Relaxed structures: VNi6In

One point defect at a time was put into VNi6In: In vacancy; N interstitial. The perfect cell has 32 atoms. Its lattice was held, and the atoms relaxed.

VNi6In (P4/mmm), relaxed in r2SCAN+rVV10:
{"group": "P4/mmm", "cell": {"a": 3.598, "c": 7.147}, "sites": [["In", "1b", 0, 0, 0.5], ["Ni", "1c", 0.5, 0.5, 0], ["Ni", "1d", 0.5, 0.5, 0.5], ["Ni", "4i", 0, 0.5, 0.2312], ["V", "1a", 0, 0, 0]]}

A neutral In vacancy in VNi6In (P4/mmm), 32-atom cell, relaxed in r2SCAN:
{"group": "I4/mmm", "cell": {"a": 7.219, "c": 14.357}, "sites": [["In", "2b", 0, 0, 0.5], ["In", "4c", 0, 0.5, 0], ["Ni", "8f", 0.25, 0.25, 0.25], ["Ni", "8h", 0.2343, 0.2343, 0], ["Ni", "16n", 0, 0.2435, 0.1323], ["Ni", "16n", 0, 0.2511, 0.3662], ["V", "4d", 0, 0.5, 0.25], ["V", "4e", 0, 0, 0.2499]]}

A neutral In vacancy in VNi6In (P4/mmm), 32-atom cell, relaxed in PBEsol:
{"group": "I4/mmm", "cell": {"a": 7.192, "c": 14.328}, "sites": [["In", "2b", 0, 0, 0.5], ["In", "4c", 0, 0.5, 0], ["Ni", "8f", 0.25, 0.25, 0.25], ["Ni", "8h", 0.2337, 0.2337, 0], ["Ni", "16n", 0, 0.2436, 0.1323], ["Ni", "16n", 0, 0.251, 0.3665], ["V", "4d", 0, 0.5, 0.25], ["V", "4e", 0, 0, 0.2499]]}

A neutral In vacancy in VNi6In (P4/mmm), 32-atom cell, relaxed in r2SCAN+rVV10:
{"group": "I4/mmm", "cell": {"a": 7.196, "c": 14.294}, "sites": [["In", "2b", 0, 0, 0.5], ["In", "4c", 0, 0.5, 0], ["Ni", "8f", 0.25, 0.25, 0.25], ["Ni", "8h", 0.2342, 0.2342, 0], ["Ni", "16n", 0, 0.2433, 0.132], ["Ni", "16n", 0, 0.2511, 0.3665], ["V", "4d", 0, 0.5, 0.25], ["V", "4e", 0, 0, 0.25]]}

A neutral N interstitial in VNi6In (P4/mmm), 32-atom cell, relaxed in r2SCAN:
{"group": "Immm", "cell": {"a": 7.219, "b": 7.219, "c": 14.357}, "sites": [["In", "8m", 0.248, 0.5, 0.2486], ["N", "2a", 0, 0, 0], ["Ni", "4g", 0, 0.2601, 0], ["Ni", "4h", 0, 0.2507, 0.5], ["Ni", "4i", 0, 0, 0.1271], ["Ni", "4i", 0, 0, 0.3853], ["Ni", "4j", 0, 0.5, 0.1167], ["Ni", "4j", 0, 0.5, 0.3822], ["Ni", "8l", 0, 0.2495, 0.2509], ["Ni", "16o", 0.2454, 0.248, 0.3831], ["V", "4e", 0.2349, 0.5, 0.5], ["V", "4f", 0.2487, 0.5, 0]]}

A neutral N interstitial in VNi6In (P4/mmm), 32-atom cell, relaxed in PBEsol:
{"group": "Immm", "cell": {"a": 7.192, "b": 7.192, "c": 14.328}, "sites": [["In", "8m", 0.2481, 0.5, 0.2486], ["N", "2a", 0, 0, 0], ["Ni", "4g", 0, 0.2598, 0], ["Ni", "4h", 0, 0.2508, 0.5], ["Ni", "4i", 0, 0, 0.1269], ["Ni", "4i", 0, 0, 0.3851], ["Ni", "4j", 0, 0.5, 0.1168], ["Ni", "4j", 0, 0.5, 0.3821], ["Ni", "8l", 0, 0.2496, 0.2509], ["Ni", "16o", 0.2457, 0.2479, 0.383], ["V", "4e", 0.235, 0.5, 0.5], ["V", "4f", 0.2489, 0.5, 0]]}

A neutral N interstitial in VNi6In (P4/mmm), 32-atom cell, relaxed in r2SCAN+rVV10:
{"group": "Immm", "cell": {"a": 7.196, "b": 7.196, "c": 14.294}, "sites": [["In", "8m", 0.248, 0.5, 0.2485], ["N", "2a", 0, 0, 0], ["Ni", "4g", 0, 0.2602, 0], ["Ni", "4h", 0, 0.2507, 0.5], ["Ni", "4i", 0, 0, 0.1273], ["Ni", "4i", 0, 0, 0.3851], ["Ni", "4j", 0, 0.5, 0.1169], ["Ni", "4j", 0, 0.5, 0.382], ["Ni", "8l", 0, 0.2496, 0.2509], ["Ni", "16o", 0.2456, 0.2482, 0.383], ["V", "4e", 0.2346, 0.5, 0.5], ["V", "4f", 0.2488, 0.5, 0]]}
